Relaxed surfaces of NaMgCaZrCo3Si3 (P4/nmm)

Miller indices refer to the conventional cell with roughly a = 3.8 Å, c = 25.5 Å. A slab's termination, or an adsorbate's site, needn't be the most stable one. Unless it was free, the lattice is the bulk crystal's, which may come from another functional.

A (001) slab (2 Ca, 6 Co, 2 Mg, 2 Na, 6 Si and 2 Zr atoms), relaxed in r2SCAN:
20
Lattice="3.7658 0 0 0 3.7658 0 0 0 37.9531" pbc="T T F"
Na 2.824 2.824 7.509
Mg 0.941 0.941 9.557
Ca 2.824 2.824 11.761
Si 0.941 0.941 13.03
Co 2.824 0.941 14.229
Co 0.941 2.824 14.229
Si 2.824 2.824 15.415
Zr 0.941 0.941 16.609
Si 2.824 2.824 17.772
Co 2.824 0.941 18.977
Co 0.941 2.824 18.977
Si 0.941 0.941 20.181
Zr 2.824 2.824 21.344
Si 0.941 0.941 22.538
Co 2.824 0.941 23.725
Co 0.941 2.824 23.725
Si 2.824 2.824 24.923
Ca 0.941 0.941 26.192
Mg 2.824 2.824 28.396
Na 0.941 0.941 30.444

A (101) slab (6 Ca, 18 Co, 6 Mg, 6 Na, 18 Si and 6 Zr atoms), relaxed in r2SCAN with the first 24 atoms held:
60
Lattice="3.7658 0 0 0 25.7713 0 0 0 27.083" pbc="T T F"
Co 2.824 16.618 11.441
Si 0.941 17.808 11.617
Si 2.824 5.762 11.741
Co 0.941 6.952 11.917
Mg 0.941 21.23 12.122
Zr 2.824 9.308 12.265
Co 0.941 11.648 12.61
Na 0.941 0.029 12.797
Si 2.824 12.84 12.786
Si 2.824 15.171 13.131
Co 0.941 16.343 13.304
Ca 0.941 4.226 13.417
Ca 2.824 18.794 13.666
Co 2.824 6.677 13.779
Si 0.941 7.849 13.952
Si 0.941 10.18 14.297
Na 2.824 22.991 14.286
Co 2.824 11.372 14.473
Zr 0.941 13.712 14.818
Mg 2.824 1.79 14.961
Co 2.824 16.067 15.166
Si 0.941 17.258 15.342
Si 2.824 5.212 15.466
Co 0.941 6.402 15.642
Mg 2.824 4.511 6.66
Si 2.824 7.104 7.634
Na 0.941 1.761 8.316
Co 0.941 7.931 8.264
Zr 2.824 9.827 8.677
Si 2.824 13.278 8.928
Co 0.941 12.158 8.993
Si 2.824 15.703 9.318
Ca 0.941 5.179 9.416
Ca 2.824 18.961 9.622
Co 0.941 16.746 9.698
Co 2.824 7.302 10.044
Si 0.941 8.429 10.345
Na 2.824 23.54 10.36
Si 0.941 10.746 10.627
Co 2.824 11.933 10.778
Zr 0.941 14.219 11.016
Mg 2.824 2.583 11.102
Mg 0.941 20.437 15.981
Zr 2.824 8.8 16.067
Co 0.941 11.087 16.305
Si 2.824 12.274 16.456
Si 2.824 14.591 16.738
Na 0.941 25.251 16.723
Co 0.941 15.718 17.039
Co 2.824 6.274 17.385
Ca 0.941 4.058 17.461
Ca 2.824 17.841 17.667
Si 0.941 7.317 17.765
Co 2.824 10.862 18.09
Si 0.941 9.742 18.155
Zr 0.941 13.193 18.406
Co 2.824 15.089 18.819
Na 2.824 21.259 18.767
Si 0.941 15.916 19.449
Mg 0.941 18.509 20.423

A (113) slab (10 Ca, 30 Co, 10 Mg, 10 Na, 30 Si and 10 Zr atoms), relaxed in r2SCAN with the first 44 atoms held:
100
Lattice="5.3257 0 0 2.6628 26.7169 0 0 0 29.2494" pbc="T T F"
Si 2.663 13.573 11.878
Co 1.331 9.776 12.084
Co 3.994 9.776 12.084
Si 2.663 5.978 12.289
Na 2.663 24.356 12.467
Zr 5.326 7.121 12.647
Si 5.326 15.851 12.592
Si 2.663 8.227 12.994
Ca 2.663 17.067 12.973
Mg 5.326 26.321 13.082
Co 1.331 4.45 13.206
Co 3.994 4.45 13.206
Co 3.994 14.304 13.503
Co 6.657 14.304 13.503
Mg 5.326 19.151 13.626
Ca 5.326 1.688 13.735
Si 5.326 10.528 13.715
Si 2.663 2.904 14.116
Zr 2.663 11.634 14.061
Na 2.663 21.116 14.242
Si 5.326 12.776 14.419
Co 1.331 8.979 14.625
Co 3.994 8.979 14.625
Si 5.326 5.182 14.83
Na 5.326 23.56 15.008
Si 2.663 15.055 15.133
Zr 2.663 6.324 15.188
Si 5.326 7.431 15.535
Ca 5.326 16.271 15.514
Mg 2.663 25.524 15.623
Co 1.331 3.654 15.747
Co 3.994 3.654 15.747
Co 3.994 13.508 16.044
Co 6.657 13.508 16.044
Mg 2.663 18.355 16.167
Ca 2.663 0.892 16.276
Si 2.663 9.732 16.256
Zr 5.326 10.838 16.602
Si 5.326 2.108 16.657
Na 5.326 20.319 16.783
Si 2.663 11.98 16.96
Co 1.331 8.183 17.166
Co 3.994 8.183 17.166
Si 2.663 4.386 17.371
Si 5.326 17.221 7.395
Ca 2.663 18.382 7.466
Co 3.955 15.847 8.429
Co 6.696 15.847 8.429
Si 5.326 12.06 8.63
Mg 5.326 20.431 8.604
Na 2.663 22.636 8.87
Zr 2.663 13.239 9.149
Si 5.326 14.334 9.259
Co 1.357 10.626 9.617
Co 3.968 10.626 9.617
Si 5.326 6.814 9.691
Na 5.326 25.222 9.795
Si 2.663 16.625 10.015
Zr 2.663 8.051 10.258
Ca 5.326 17.739 10.343
Si 5.326 9.054 10.362
Co 1.307 5.397 10.712
Co 4.019 5.397 10.712
Mg 5.326 0.397 10.776
Mg 2.663 19.829 10.762
Ca 2.663 2.732 10.989
Co 4.011 15.065 10.951
Co 6.64 15.065 10.951
Si 2.663 11.332 11.209
Si 5.326 3.785 11.498
Zr 5.326 12.403 11.528
Na 5.326 21.892 11.599
Zr 5.326 5.556 17.722
Na 2.663 22.784 17.65
Si 5.326 14.174 17.751
Si 2.663 6.627 18.04
Co 1.315 2.893 18.298
Co 4.011 2.893 18.298
Ca 2.663 15.227 18.26
Co 1.307 12.562 18.538
Co 4.019 12.562 18.538
Mg 5.326 17.561 18.473
Mg 5.326 24.847 18.487
Ca 5.326 0.22 18.907
Si 5.326 8.905 18.888
Zr 2.663 9.908 18.991
Si 2.663 1.334 19.234
Na 2.663 19.453 19.455
Co 1.357 7.333 19.632
Co 3.968 7.333 19.632
Si 5.326 11.145 19.558
Si 5.326 3.625 19.99
Zr 2.663 4.72 20.101
Na 5.326 22.04 20.38
Si 5.326 5.898 20.62
Mg 2.663 24.245 20.646
Co 1.371 2.111 20.821
Co 3.955 2.111 20.821
Ca 5.326 26.294 21.783
Si 5.326 0.738 21.855

A (100) slab (6 Ca, 18 Co, 6 Mg, 6 Na, 18 Si and 6 Zr atoms), relaxed in r2SCAN with the first 20 atoms held:
60
Lattice="3.7658 0 0 0 25.4947 0 0 0 24.4346" pbc="T T F"
Mg 0.941 3.339 11.276
Si 0.941 6.798 11.276
Co 2.824 8.001 11.276
Zr 0.941 10.382 11.276
Co 2.824 12.747 11.276
Si 0.941 13.953 11.276
Si 0.941 16.309 11.276
Co 2.824 17.493 11.276
Ca 0.941 19.971 11.276
Na 0.941 24.214 11.276
Na 2.824 1.281 13.159
Ca 2.824 5.524 13.159
Co 0.941 8.001 13.159
Si 2.824 9.185 13.159
Si 2.824 11.542 13.159
Co 0.941 12.747 13.159
Zr 2.824 15.112 13.159
Co 0.941 17.493 13.159
Si 2.824 18.697 13.159
Mg 2.824 22.155 13.159
Mg 0.941 4.711 6.505
Ca 0.941 19.265 7.036
Si 0.941 7.451 7.063
Si 0.941 13.756 7.369
Si 0.941 16.215 7.402
Co 2.824 8.385 7.526
Na 0.941 23.953 7.477
Co 2.824 12.673 7.618
Zr 0.941 10.356 7.653
Co 2.824 17.273 7.692
Na 2.824 2.064 8.564
Ca 2.824 5.815 9.113
Mg 2.824 21.672 9.062
Zr 2.824 15.014 9.306
Co 0.941 8.053 9.378
Co 0.941 12.745 9.426
Co 0.941 17.442 9.386
Si 2.824 18.71 9.361
Si 2.824 9.218 9.5
Si 2.824 11.549 9.454
Si 0.941 16.276 14.935
Co 2.824 8.053 15.049
Co 2.824 12.749 15.008
Si 0.941 13.945 14.981
Si 0.941 6.785 15.074
Zr 0.941 10.48 15.128
Co 2.824 17.442 15.057
Ca 0.941 19.68 15.321
Mg 0.941 3.822 15.372
Na 0.941 23.431 15.87
Co 0.941 8.222 16.743
Co 0.941 12.821 16.817
Zr 2.824 15.139 16.781
Co 0.941 17.109 16.908
Na 2.824 1.541 16.958
Si 2.824 9.28 17.032
Si 2.824 11.739 17.066
Ca 2.824 6.23 17.399
Si 2.824 18.043 17.371
Mg 2.824 20.783 17.929

A (102) slab (6 Ca, 18 Co, 6 Mg, 6 Na, 18 Si and 6 Zr atoms), relaxed in r2SCAN with the first 26 atoms held:
60
Lattice="3.7658 0 0 0 26.5839 0 0 0 28.3998" pbc="T T F"
Co 2.824 10.891 11.981
Si 2.824 4.652 12.101
Ca 2.824 18.352 12.222
Na 0.941 25.412 12.344
Co 0.941 5.806 12.442
Zr 0.941 13.159 12.651
Zr 2.824 8.09 13.117
Co 2.824 15.443 13.326
Na 2.824 22.422 13.424
Ca 0.941 2.897 13.546
Si 0.941 16.597 13.667
Co 0.941 10.358 13.787
Si 2.824 11.514 14.129
Co 2.824 5.273 14.248
Si 0.941 6.408 14.584
Mg 0.941 19.914 14.647
Mg 2.824 0.269 14.733
Si 2.824 13.774 14.796
Co 0.941 14.909 15.132
Si 0.941 8.668 15.251
Co 2.824 9.824 15.593
Si 2.824 3.586 15.713
Ca 2.824 17.286 15.834
Na 0.941 24.345 15.956
Co 0.941 4.739 16.054
Zr 0.941 12.093 16.263
Mg 2.824 4.098 6.903
Na 0.941 1.137 8.154
Si 2.824 6.533 8.226
Co 0.941 7.271 8.961
Zr 2.824 9.083 9.637
Ca 0.941 4.389 9.722
Na 2.824 23.865 9.727
Co 0.941 11.39 10.277
Si 2.824 12.527 10.408
Co 2.824 6.411 10.639
Mg 2.824 1.569 11.022
Si 0.941 7.487 11.093
Si 2.824 14.834 11.122
Mg 0.941 21.157 11.126
Co 0.941 15.847 11.618
Si 0.941 9.747 11.687
Zr 2.824 7.055 16.815
Co 2.824 14.399 16.94
Na 2.824 20.979 17.245
Co 0.941 9.278 17.36
Si 0.941 15.528 17.38
Ca 0.941 2.182 17.546
Si 2.824 10.435 17.668
Co 2.824 4.372 17.759
Si 0.941 5.346 18.292
Si 2.824 12.682 18.28
Mg 0.941 18.304 18.448
Co 0.941 13.728 18.759
Si 0.941 7.697 19.024
Co 2.824 8.81 19.087
Zr 0.941 10.958 19.748
Ca 2.824 15.638 19.84
Co 2.824 12.8 20.421
Si 0.941 13.453 21.165

A (102) slab (10 Ca, 30 Co, 10 Mg, 10 Na, 30 Si and 10 Zr atoms), relaxed in r2SCAN with the first 26 atoms held:
100
Lattice="3.7658 0 0 0 26.5839 0 0 0 35.6228" pbc="T T F"
Co 2.824 9.824 15.593
Si 2.824 3.586 15.713
Ca 2.824 17.286 15.834
Na 0.941 24.345 15.956
Co 0.941 4.739 16.054
Zr 0.941 12.093 16.263
Zr 2.824 7.023 16.728
Co 2.824 14.376 16.937
Na 2.824 21.355 17.036
Ca 0.941 1.83 17.158
Si 0.941 15.53 17.278
Co 0.941 9.291 17.398
Si 2.824 10.447 17.74
Co 2.824 4.206 17.86
Si 0.941 5.342 18.195
Mg 0.941 18.847 18.258
Mg 2.824 25.785 18.345
Si 2.824 12.707 18.408
Co 0.941 13.843 18.743
Si 0.941 7.601 18.863
Co 2.824 8.758 19.204
Si 2.824 2.519 19.325
Ca 2.824 16.219 19.445
Na 0.941 23.278 19.567
Co 0.941 3.673 19.665
Zr 0.941 11.026 19.874
Mg 2.824 4.372 6.786
Na 0.941 1.394 7.965
Si 2.824 6.755 8.231
Co 0.941 7.482 9
Ca 0.941 4.592 9.567
Zr 2.824 9.321 9.643
Na 2.824 23.496 9.786
Co 0.941 11.302 10.327
Si 2.824 12.393 10.305
Co 2.824 6.517 10.634
Mg 2.824 1.879 10.813
Si 2.824 14.754 11.022
Si 0.941 7.537 11.14
Mg 0.941 20.882 11.177
Ca 2.824 17.808 11.422
Co 0.941 15.661 11.624
Si 0.941 9.76 11.814
Si 2.824 4.673 11.964
Na 0.941 25.807 12.038
Co 2.824 10.907 12.084
Co 0.941 5.794 12.435
Zr 0.941 13.09 12.548
Zr 2.824 8.122 13.175
Co 2.824 15.408 13.278
Na 2.824 22.588 13.403
Ca 0.941 2.922 13.496
Si 0.941 16.643 13.601
Co 0.941 10.401 13.893
Mg 0.941 19.606 14.034
Co 2.824 5.243 14.2
Si 2.824 11.551 14.186
Si 0.941 6.387 14.577
Mg 2.824 0.271 14.719
Si 2.824 13.812 14.796
Co 0.941 14.946 15.111
Si 0.941 8.653 15.273
Zr 2.824 5.925 20.303
Co 2.824 13.313 20.57
Ca 0.941 0.777 20.813
Na 2.824 20.237 20.8
Si 0.941 14.462 20.914
Co 0.941 8.235 20.966
Si 2.824 9.399 21.322
Co 2.824 3.108 21.49
Si 0.941 4.236 21.799
Mg 0.941 17.668 21.881
Si 2.824 11.656 22.042
Si 0.941 6.499 22.371
Co 0.941 12.798 22.435
Mg 2.824 25.054 22.48
Co 2.824 7.635 22.674
Si 2.824 1.423 23.006
Ca 2.824 15.074 23.155
Co 0.941 2.652 23.331
Zr 0.941 9.897 23.421
Na 0.941 22.37 23.445
Zr 2.824 4.942 24.021
Co 2.824 12.213 24.199
Co 0.941 7.097 24.484
Na 2.824 18.716 24.487
Si 0.941 13.318 24.697
Si 2.824 8.245 24.758
Co 2.824 2.338 25.007
Ca 0.941 0.25 25.092
Si 2.824 10.45 25.471
Si 0.941 3.262 25.596
Mg 0.941 16.048 25.797
Co 0.941 11.458 25.988
Co 2.824 6.695 26.232
Si 0.941 5.615 26.291
Zr 0.941 8.593 26.961
Ca 2.824 13.325 27.158
Co 2.824 10.461 27.611
Si 0.941 11.11 28.369

A (103) slab (6 Ca, 18 Co, 6 Mg, 6 Na, 18 Si and 6 Zr atoms), relaxed in r2SCAN with the first 22 atoms held:
60
Lattice="3.7658 0 0 0 27.8857 0 0 0 25.0049" pbc="T T F"
Si 0.941 16.712 10.609
Si 2.824 3.545 10.953
Na 2.824 22.519 11.123
Si 0.941 8.645 11.153
Co 0.941 4.645 11.44
Si 2.824 13.767 11.363
Co 2.824 9.747 11.642
Co 0.941 14.849 11.843
Mg 0.941 19.874 12.01
Ca 0.941 1.617 12.158
Zr 2.824 6.822 12.405
Zr 0.941 11.909 12.6
Ca 2.824 17.114 12.847
Mg 2.824 26.743 12.995
Co 2.824 3.883 13.162
Co 0.941 8.984 13.363
Si 0.941 4.965 13.642
Co 2.824 14.086 13.564
Si 2.824 10.087 13.852
Na 0.941 24.098 13.882
Si 0.941 15.186 14.052
Si 2.824 2.02 14.396
Si 2.824 5.965 7.398
Si 0.941 10.295 7.676
Na 2.824 23.491 7.783
Si 2.824 14.882 7.906
Co 0.941 6.661 8.121
Co 2.824 11.208 8.282
Ca 2.824 17.918 8.431
Ca 0.941 3.688 8.497
Co 0.941 15.793 8.538
Zr 2.824 8.507 8.974
Mg 0.941 20.846 9.006
Zr 0.941 13.238 9.182
Mg 2.824 0.789 9.534
Co 2.824 5.497 9.694
Co 0.941 10.493 9.954
Co 2.824 15.561 10.143
Si 0.941 6.504 10.272
Na 0.941 25.841 10.257
Si 2.824 11.582 10.449
Si 0.941 7.15 14.556
Si 2.824 12.228 14.733
Na 2.824 20.776 14.748
Co 0.941 3.17 14.862
Co 2.824 8.238 15.051
Co 0.941 13.235 15.311
Mg 0.941 17.942 15.471
Zr 2.824 5.494 15.823
Zr 0.941 10.225 16.031
Mg 2.824 25.771 15.999
Co 2.824 2.938 16.467
Ca 2.824 15.044 16.508
Ca 0.941 0.813 16.574
Co 0.941 7.523 16.723
Co 2.824 12.071 16.883
Si 0.941 3.849 17.099
Na 0.941 23.126 17.222
Si 2.824 8.437 17.329
Si 0.941 12.767 17.607

A (102) slab (6 Ca, 18 Co, 6 Mg, 6 Na, 18 Si and 6 Zr atoms), relaxed in r2SCAN with the first 24 atoms held:
60
Lattice="3.7658 0 0 0 26.5839 0 0 0 25.7682" pbc="T T F"
Si 0.941 7.475 10.972
Mg 0.941 20.981 11.035
Mg 2.824 1.335 11.122
Si 2.824 14.841 11.185
Co 0.941 15.976 11.52
Si 0.941 9.735 11.64
Co 2.824 10.891 11.981
Si 2.824 4.652 12.101
Ca 2.824 18.352 12.222
Na 0.941 25.412 12.344
Co 0.941 5.806 12.442
Zr 0.941 13.159 12.651
Zr 2.824 8.09 13.117
Co 2.824 15.443 13.326
Na 2.824 22.422 13.424
Ca 0.941 2.897 13.546
Si 0.941 16.597 13.667
Co 0.941 10.358 13.787
Si 2.824 11.514 14.129
Co 2.824 5.273 14.248
Si 0.941 6.408 14.584
Mg 0.941 19.914 14.647
Mg 2.824 0.269 14.733
Si 2.824 13.774 14.796
Mg 2.824 3.992 6.941
Si 2.824 15.531 7.59
Ca 2.824 18.729 7.934
Si 0.941 10.843 7.996
Co 0.941 16.588 7.996
Si 2.824 6.434 8.24
Na 0.941 1.004 8.254
Co 2.824 11.851 8.45
Co 0.941 7.292 8.839
Zr 0.941 14.095 9.106
Zr 2.824 9.263 9.496
Ca 0.941 4.329 9.743
Co 2.824 16.448 9.713
Na 2.824 23.65 9.698
Si 0.941 17.64 9.976
Co 0.941 11.406 10.206
Si 2.824 12.555 10.539
Co 2.824 6.396 10.588
Si 0.941 8.695 15.23
Co 0.941 14.854 15.18
Co 2.824 9.843 15.562
Si 2.824 3.61 15.792
Ca 2.824 16.92 16.025
Co 0.941 4.801 16.056
Na 0.941 24.183 16.07
Zr 0.941 11.986 16.272
Zr 2.824 7.154 16.662
Co 2.824 13.957 16.929
Co 0.941 9.398 17.318
Si 0.941 14.815 17.528
Na 2.824 20.245 17.515
Ca 0.941 2.521 17.834
Co 2.824 4.661 17.772
Si 2.824 10.407 17.773
Si 0.941 5.718 18.179
Mg 0.941 17.257 18.828

A (112) slab (8 Ca, 24 Co, 8 Mg, 8 Na, 24 Si and 8 Zr atoms), relaxed in r2SCAN with the first 33 atoms held:
80
Lattice="5.3257 0 0 0 26.045 0 0 0 27.1692" pbc="T T F"
Co 1.331 6.199 11.839
Co 3.994 6.199 11.839
Si 2.663 12.297 11.753
Na 2.663 25.393 11.769
Zr 0 13.432 11.99
Mg 0 1.363 12.189
Si 2.663 14.603 12.235
Ca 2.663 3.501 12.636
Si 0 16.94 12.723
Co 1.331 10.844 12.81
Co 3.994 10.844 12.81
Si 0 4.749 12.897
Ca 2.663 18.188 12.984
Si 2.663 7.086 13.385
Mg 0 20.326 13.43
Zr 0 8.257 13.63
Co 1.331 15.49 13.78
Co 3.994 15.49 13.78
Si 2.663 9.392 13.867
Na 2.663 22.341 13.851
Co 1.331 5.654 14.446
Co 3.994 5.654 14.446
Si 0 11.752 14.36
Na 0 24.848 14.375
Zr 2.663 12.887 14.597
Mg 2.663 0.819 14.796
Si 0 14.059 14.842
Ca 0 2.957 15.243
Si 2.663 16.396 15.33
Co 1.331 10.3 15.417
Co 3.994 10.3 15.417
Si 2.663 4.204 15.503
Ca 0 17.643 15.59
Si 0 17.796 7.413
Ca 2.663 18.978 7.388
Mg 0 21.149 8.301
Na 2.663 23.359 8.358
Co 1.374 16.538 8.581
Co 3.952 16.538 8.581
Na 0 26.034 8.975
Si 0 12.783 9.144
Zr 2.663 14.006 9.539
Si 0 15.11 9.552
Mg 2.663 1.928 9.754
Ca 0 4.314 9.866
Si 2.663 17.467 10.091
Si 2.663 5.392 10.292
Co 1.355 11.441 10.256
Co 3.971 11.441 10.256
Ca 0 18.6 10.294
Mg 2.663 20.731 10.542
Si 0 7.66 10.848
Na 0 22.884 11.133
Zr 2.663 8.931 11.172
Si 0 9.948 11.16
Co 1.317 16 11.166
Co 4.009 16 11.166
Mg 2.663 19.852 15.788
Si 0 6.55 15.962
Zr 2.663 7.76 16.227
Co 1.356 14.861 16.32
Co 3.969 14.861 16.32
Si 0 8.845 16.436
Na 0 21.775 16.607
Co 1.34 5.137 17.042
Co 3.986 5.137 17.042
Si 2.663 11.212 17.05
Zr 0 12.238 17.05
Na 2.663 24.353 17.174
Mg 0 0.421 17.256
Si 2.663 13.53 17.461
Co 1.293 9.731 17.951
Co 4.033 9.731 17.951
Ca 2.663 2.602 18.18
Si 0 3.692 18.155
Si 2.663 6.138 18.58
Zr 0 7.143 18.686
Si 2.663 8.426 19.089
Co 1.227 4.849 19.574
Co 4.098 4.849 19.574

A (112) slab (8 Ca, 24 Co, 8 Mg, 8 Na, 24 Si and 8 Zr atoms), relaxed in r2SCAN with the first 30 atoms held:
80
Lattice="5.3257 0 0 0 26.045 0 0 0 25.6199" pbc="T T F"
Zr 2.663 8.802 11.023
Co 1.331 16.035 11.174
Co 3.994 16.035 11.174
Na 0 22.886 11.245
Si 0 9.936 11.26
Co 1.331 6.199 11.839
Co 3.994 6.199 11.839
Si 2.663 12.297 11.753
Na 2.663 25.393 11.769
Zr 0 13.432 11.99
Mg 0 1.363 12.189
Si 2.663 14.603 12.235
Ca 2.663 3.501 12.636
Si 0 16.94 12.723
Co 1.331 10.844 12.81
Co 3.994 10.844 12.81
Si 0 4.749 12.897
Ca 2.663 18.188 12.984
Si 2.663 7.086 13.385
Mg 0 20.326 13.43
Zr 0 8.257 13.63
Co 1.331 15.49 13.78
Co 3.994 15.49 13.78
Si 2.663 9.392 13.867
Na 2.663 22.341 13.851
Co 1.331 5.654 14.446
Co 3.994 5.654 14.446
Si 0 11.752 14.36
Na 0 24.848 14.375
Zr 2.663 12.887 14.597
Si 0 17.805 7.403
Ca 2.663 19.015 7.399
Si 2.663 8.241 8.099
Mg 0 21.223 8.372
Na 2.663 23.39 8.411
Co 1.384 16.57 8.587
Co 3.942 16.57 8.587
Zr 0 9.263 8.655
Si 2.663 10.466 8.67
Na 0 25.99 9.03
Si 0 12.87 9.165
Co 1.375 6.919 9.279
Co 3.951 6.919 9.279
Zr 2.663 14.038 9.545
Si 0 15.157 9.571
Mg 2.663 1.941 9.789
Ca 0 4.305 9.775
Si 2.663 17.511 10.096
Si 2.663 5.344 10.222
Co 1.331 11.398 10.161
Co 3.994 11.398 10.161
Ca 0 18.615 10.293
Mg 2.663 20.745 10.571
Si 0 7.626 10.829
Si 0 14.05 14.812
Mg 2.663 0.935 15.053
Ca 0 3.07 15.336
Co 1.333 10.3 15.388
Co 3.993 10.3 15.388
Si 2.663 16.302 15.415
Si 2.663 4.177 15.523
Ca 0 17.402 15.824
Mg 2.663 19.787 15.83
Si 0 6.518 16.028
Zr 2.663 7.797 16.196
Co 1.351 14.775 16.349
Co 3.974 14.775 16.349
Si 0 8.815 16.47
Na 0 21.769 16.594
Co 1.394 5.138 17.029
Co 3.932 5.138 17.029
Si 2.663 11.236 16.988
Zr 0 12.203 17.053
Mg 0 0.44 17.237
Na 2.663 24.329 17.215
Si 2.663 13.489 17.528
Co 1.329 9.784 17.88
Co 3.996 9.784 17.88
Ca 2.663 2.685 18.212
Si 0 3.933 18.224

A (112) slab (8 Ca, 24 Co, 8 Mg, 8 Na, 24 Si and 8 Zr atoms), relaxed in r2SCAN with the first 30 atoms held:
80
Lattice="5.3257 0 0 0 26.045 0 0 0 24.9532" pbc="T T F"
Mg 0 1.363 10.553
Si 2.663 14.603 10.598
Ca 2.663 3.501 11
Si 0 16.94 11.087
Co 1.331 10.844 11.173
Co 3.994 10.844 11.173
Si 0 4.749 11.26
Ca 2.663 18.188 11.347
Si 2.663 7.086 11.748
Mg 0 20.326 11.794
Zr 0 8.257 11.993
Co 1.331 15.49 12.144
Co 3.994 15.49 12.144
Si 2.663 9.392 12.23
Na 2.663 22.341 12.215
Si 0 11.752 12.723
Na 0 24.848 12.739
Co 1.331 5.654 12.809
Co 3.994 5.654 12.809
Zr 2.663 12.887 12.96
Mg 2.663 0.819 13.159
Si 0 14.059 13.205
Ca 0 2.957 13.606
Si 2.663 16.396 13.693
Co 1.331 10.3 13.78
Co 3.994 10.3 13.78
Si 2.663 4.204 13.867
Ca 0 17.643 13.954
Si 0 6.541 14.355
Mg 2.663 19.781 14.4
Na 0 0.246 7.311
Si 0 12.78 7.497
Co 1.459 6.923 7.775
Co 3.866 6.923 7.775
Zr 2.663 13.882 7.985
Mg 2.663 2.133 8.093
Ca 0 4.366 8.129
Si 0 15.016 8.052
Si 2.663 17.435 8.424
Ca 0 18.563 8.496
Si 2.663 5.276 8.617
Co 1.359 11.453 8.625
Co 3.967 11.453 8.625
Si 0 7.683 9.183
Mg 2.663 20.757 9.344
Zr 2.663 8.854 9.415
Na 0 22.838 9.402
Co 1.335 16.039 9.481
Co 3.99 16.039 9.481
Si 0 9.986 9.567
Na 2.663 25.352 9.995
Co 1.335 6.199 10.208
Co 3.991 6.199 10.208
Si 2.663 12.293 10.17
Zr 0 13.413 10.404
Zr 2.663 7.732 14.549
Co 1.328 14.945 14.745
Co 3.998 14.945 14.745
Si 0 8.852 14.784
Na 0 21.838 14.958
Si 2.663 11.159 15.386
Co 1.328 5.106 15.472
Co 3.998 5.106 15.472
Zr 0 12.29 15.538
Mg 0 0.388 15.61
Na 2.663 24.352 15.551
Si 2.663 13.462 15.77
Co 1.304 9.692 16.328
Co 4.021 9.692 16.328
Si 0 15.869 16.337
Ca 2.663 2.581 16.457
Si 0 3.71 16.53
Ca 2.663 16.778 16.824
Si 2.663 6.129 16.901
Mg 0 19.011 16.86
Zr 0 7.262 16.968
Co 1.204 14.222 17.178
Co 4.122 14.222 17.178
Si 2.663 8.365 17.457
Na 2.663 20.898 17.642

A (111) slab (8 Ca, 24 Co, 8 Mg, 8 Na, 24 Si and 8 Zr atoms), relaxed in r2SCAN with the first 34 atoms held:
80
Lattice="5.3257 0 0 2.6628 25.6334 0 0 0 25.3632" pbc="T T F"
Si 5.326 17.904 10.651
Ca 2.663 19.171 10.784
Co 1.331 7.128 10.864
Co 3.994 7.128 10.864
Mg 5.326 21.344 11.011
Na 2.663 23.391 11.224
Co 1.331 11.848 11.357
Co 3.994 11.848 11.357
Na 2.663 0.306 11.49
Mg 5.326 2.353 11.704
Ca 2.663 4.526 11.931
Co 3.994 16.569 11.85
Co 6.657 16.569 11.85
Si 5.326 5.793 12.064
Si 2.663 8.168 12.312
Zr 5.326 9.358 12.436
Si 2.663 10.511 12.556
Si 5.326 12.909 12.807
Zr 2.663 14.062 12.927
Si 5.326 15.253 13.052
Si 2.663 17.627 13.3
Ca 5.326 18.895 13.432
Co 1.331 6.852 13.513
Co 3.994 6.852 13.513
Mg 2.663 21.067 13.659
Na 5.326 23.115 13.873
Co 1.331 11.572 14.006
Co 3.994 11.572 14.006
Na 5.326 0.029 14.139
Mg 2.663 2.077 14.353
Co 3.994 16.292 14.499
Co 6.657 16.292 14.499
Ca 5.326 4.249 14.58
Si 2.663 5.517 14.712
Si 5.326 13.406 7.508
Si 5.326 15.686 7.833
Zr 2.663 14.561 7.887
Ca 5.326 19.258 7.91
Si 2.663 18.135 7.961
Co 1.452 7.603 8.372
Co 3.874 7.603 8.372
Na 5.326 23.618 8.384
Mg 2.663 21.524 8.518
Na 5.326 0.678 8.674
Co 1.361 12.201 8.762
Co 3.965 12.201 8.762
Ca 5.326 5.06 9.01
Mg 2.663 2.731 9.235
Co 3.989 16.847 9.151
Co 6.662 16.847 9.151
Si 2.663 6.059 9.371
Si 5.326 8.505 9.699
Zr 2.663 9.693 9.81
Si 5.326 10.835 9.844
Si 2.663 13.194 10.216
Zr 5.326 14.327 10.332
Si 2.663 15.542 10.428
Si 5.326 7.878 14.936
Zr 2.663 9.093 15.032
Si 5.326 10.226 15.147
Si 2.663 12.585 15.519
Zr 5.326 13.727 15.553
Si 2.663 14.915 15.664
Si 5.326 17.361 15.992
Mg 5.326 20.689 16.128
Co 1.326 6.573 16.212
Co 4 6.573 16.212
Ca 2.663 18.361 16.353
Co 1.302 11.22 16.601
Co 4.024 11.22 16.601
Na 2.663 22.742 16.689
Mg 5.326 1.897 16.845
Co 4.115 15.817 16.992
Co 6.537 15.817 16.992
Na 5.326 25.436 16.979
Si 5.326 5.286 17.402
Ca 2.663 4.163 17.454
Si 2.663 7.735 17.531
Zr 5.326 8.859 17.476
Si 2.663 10.014 17.856
